Relaxed structures: P63/mmc Ti(10-10) on Pm-3m TlBr(110)

8 cells of Ti(10-10) on 5 of TlBr(110), with [1-216] along [1-1-2]; the film is strained by +2.6% and −1.0% in the plane and −0.7% along its normal. The learned potential PET-MAD placed the film on the substrate, for up to three pairs of terminations. DFT then relaxed up to 6 Å on each side of the interface, with the rest of the substrate held and the rest of the film rigid, and the same atoms of each slab alone.

The interface (Br35Ti80Tl35), relaxed in r2SCAN+rVV10:
150
Lattice="-7.9045 5.5893 0 -3.9523 -11.1787 0 0 0 43.2" pbc="T T F"
Br -5.946 -8.376 6.745
Tl -7.921 -5.595 6.739
Tl -3.969 -5.595 6.739
Br -9.898 -2.787 6.745
Br -5.946 -2.787 6.745
Br -1.994 -2.787 6.745
Tl -7.921 -0.006 6.739
Tl -3.969 -0.005 6.739
Tl -0.016 -0.005 6.739
Br -5.946 2.802 6.745
Tl -3.958 -8.381 9.49
Br -9.891 -5.585 9.482
Br -5.939 -5.585 9.482
Br -1.987 -5.585 9.482
Tl -7.91 -2.792 9.49
Tl -3.958 -2.792 9.49
Br -5.939 0.004 9.482
Br -1.987 0.004 9.482
Tl -7.91 2.797 9.49
Tl -3.958 2.797 9.49
Br -5.928 -8.384 12.362
Tl -7.904 -5.589 12.362
Tl -3.952 -5.589 12.362
Br -9.881 -2.795 12.362
Br -5.928 -2.795 12.362
Br -1.976 -2.795 12.362
Tl -7.904 0 12.362
Tl -3.952 0 12.362
Tl 0 0 12.362
Br -5.928 2.795 12.362
Tl -3.952 -8.384 15.156
Br -9.881 -5.589 15.156
Br -5.928 -5.589 15.156
Br -1.976 -5.589 15.156
Tl -7.904 -2.795 15.156
Tl -3.952 -2.795 15.156
Br -5.928 0 15.156
Br -1.976 0 15.156
Tl -7.904 2.795 15.156
Tl -3.952 2.795 15.156
Br -5.928 -8.384 17.951
Tl -7.904 -5.589 17.951
Tl -3.952 -5.589 17.951
Br -9.881 -2.795 17.951
Br -5.928 -2.795 17.951
Br -1.976 -2.795 17.951
Tl -7.904 0 17.951
Tl -3.952 0 17.951
Tl 0 0 17.951
Br -5.928 2.795 17.951
Br -5.987 -5.554 20.606
Tl -4.013 -2.99 20.574
Br -9.858 -0.017 20.638
Tl -3.898 -8.375 20.689
Br -9.988 -5.583 20.651
Br -5.92 0.005 20.727
Tl -7.929 2.818 20.676
Tl -3.963 2.801 20.668
Tl -7.919 -2.828 20.809
Br -2.065 -0.047 20.767
Tl -3.962 -0.785 23.285
Tl -10.086 -2.188 23.803
Br -5.603 -6.663 23.873
Br -2.966 -4.337 23.868
Tl -6.229 -3.071 23.885
Br -7.651 0.234 23.939
Tl -8.294 3.562 23.918
Br -4.676 -10.031 23.999
Br -8.852 -5.569 23.971
Tl -4.408 2.168 23.977
Ti -4.297 -5.473 25.797
Ti -3.261 -2.582 25.781
Ti -2.294 0.037 25.824
Ti -5.236 -8.285 25.852
Ti -9.775 -7.045 25.912
Ti -8.615 -3.932 25.946
Ti -7.746 -1.405 25.945
Ti -6.674 1.597 25.929
Ti -7.042 -6.21 26.032
Ti -9.423 0.811 26.067
Ti -11.381 -4.816 26.468
Ti -10.418 -1.915 26.734
Ti -5.031 -0.56 26.7
Ti -5.958 -3.428 26.75
Ti -3.97 2.246 26.758
Ti -8.508 3.518 26.754
Ti -3.613 -4.101 28.144
Ti -5.685 -9.73 28.225
Ti -4.921 -6.832 28.16
Ti -9.112 -5.515 28.211
Ti -7.345 0.136 28.24
Ti -2.831 -1.273 28.274
Ti -8.21 -2.678 28.372
Ti -6.235 2.883 28.363
Ti -10.945 -3.399 29.014
Ti -7.926 5.023 29.049
Ti -7.468 -7.612 29.086
Ti -6.454 -4.752 29.065
Ti -5.508 -1.98 29.084
Ti -10.007 -0.62 29.073
Ti -4.537 0.782 29.11
Ti -8.964 2.227 29.103
Ti -5.256 -8.283 30.782
Ti -9.702 -6.885 30.782
Ti -4.268 -5.488 30.782
Ti -8.714 -4.091 30.782
Ti -3.28 -2.693 30.782
Ti -7.726 -1.296 30.782
Ti -2.291 0.101 30.782
Ti -6.738 1.499 30.782
Ti -6.983 -6.183 31.593
Ti -11.429 -4.786 31.593
Ti -5.995 -3.388 31.593
Ti -10.441 -1.991 31.593
Ti -5.007 -0.594 31.593
Ti -9.453 0.804 31.593
Ti -4.019 2.201 31.593
Ti -8.465 3.598 31.593
Ti -5.759 -9.682 33.3
Ti -4.771 -6.888 33.3
Ti -9.218 -5.49 33.3
Ti -3.783 -4.093 33.3
Ti -8.229 -2.696 33.3
Ti -2.795 -1.298 33.3
Ti -7.242 0.099 33.3
Ti -6.253 2.894 33.3
Ti -7.485 -7.581 34.083
Ti -6.497 -4.786 34.083
Ti -10.943 -3.389 34.083
Ti -5.508 -1.991 34.083
Ti -9.955 -0.594 34.083
Ti -4.521 0.803 34.083
Ti -8.967 2.201 34.083
Ti -7.979 4.995 34.083
Ti -5.266 -8.299 35.683
Ti -9.712 -6.902 35.683
Ti -4.278 -5.505 35.683
Ti -8.724 -4.107 35.683
Ti -3.29 -2.71 35.683
Ti -7.736 -1.313 35.683
Ti -2.302 0.085 35.683
Ti -6.748 1.482 35.683
Ti -6.995 -6.193 36.455
Ti -11.442 -4.796 36.455
Ti -6.008 -3.399 36.455
Ti -10.454 -2.001 36.455
Ti -5.019 -0.604 36.455
Ti -9.466 0.793 36.455
Ti -4.031 2.191 36.455
Ti -8.478 3.588 36.455

The strained slab of P63/mmc Ti(10-10) alone (Ti80), relaxed in r2SCAN+rVV10:
80
Lattice="-7.9045 5.5893 0 -3.9523 -11.1787 0 0 0 24" pbc="T T F"
Ti -5.279 -8.293 6.668
Ti -9.726 -6.896 6.668
Ti -4.291 -5.499 6.668
Ti -8.737 -4.101 6.668
Ti -3.303 -2.704 6.668
Ti -7.749 -1.307 6.668
Ti -2.315 0.091 6.668
Ti -6.761 1.488 6.668
Ti -7.008 -6.197 7.447
Ti -11.454 -4.8 7.447
Ti -6.02 -3.402 7.447
Ti -10.466 -2.005 7.447
Ti -5.031 -0.608 7.447
Ti -9.478 0.79 7.447
Ti -4.043 2.187 7.447
Ti -8.49 3.584 7.447
Ti -5.773 -9.691 9.082
Ti -4.785 -6.897 9.082
Ti -9.231 -5.499 9.082
Ti -3.797 -4.102 9.082
Ti -8.243 -2.705 9.082
Ti -2.809 -1.307 9.082
Ti -7.255 0.09 9.082
Ti -6.267 2.885 9.082
Ti -7.502 -7.594 9.883
Ti -6.514 -4.8 9.883
Ti -10.96 -3.402 9.883
Ti -5.526 -2.005 9.883
Ti -9.972 -0.607 9.883
Ti -4.537 0.79 9.883
Ti -8.984 2.187 9.883
Ti -7.996 4.982 9.883
Ti -5.278 -8.295 11.591
Ti -9.724 -6.898 11.591
Ti -4.29 -5.5 11.591
Ti -8.736 -4.103 11.591
Ti -3.302 -2.706 11.591
Ti -7.748 -1.308 11.591
Ti -2.314 0.089 11.591
Ti -6.76 1.486 11.591
Ti -7.005 -6.195 12.402
Ti -11.451 -4.798 12.402
Ti -6.017 -3.401 12.402
Ti -10.463 -2.003 12.402
Ti -5.029 -0.606 12.402
Ti -9.475 0.791 12.402
Ti -4.041 2.189 12.402
Ti -8.487 3.586 12.402
Ti -5.782 -9.694 14.108
Ti -4.794 -6.9 14.108
Ti -9.24 -5.502 14.108
Ti -3.805 -4.105 14.108
Ti -8.252 -2.708 14.108
Ti -2.817 -1.31 14.108
Ti -7.264 0.087 14.108
Ti -6.276 2.882 14.108
Ti -7.507 -7.593 14.891
Ti -6.519 -4.798 14.891
Ti -10.965 -3.401 14.891
Ti -5.531 -2.004 14.891
Ti -9.977 -0.606 14.891
Ti -4.543 0.791 14.891
Ti -8.989 2.188 14.891
Ti -8.001 4.983 14.891
Ti -5.288 -8.312 16.492
Ti -9.735 -6.914 16.492
Ti -4.3 -5.517 16.492
Ti -8.746 -4.119 16.492
Ti -3.312 -2.722 16.492
Ti -7.758 -1.325 16.492
Ti -2.324 0.073 16.492
Ti -6.77 1.47 16.492
Ti -7.018 -6.206 17.264
Ti -11.464 -4.808 17.264
Ti -6.03 -3.411 17.264
Ti -10.476 -2.014 17.264
Ti -5.042 -0.616 17.264
Ti -9.488 0.781 17.264
Ti -4.054 2.178 17.264
Ti -8.5 3.576 17.264
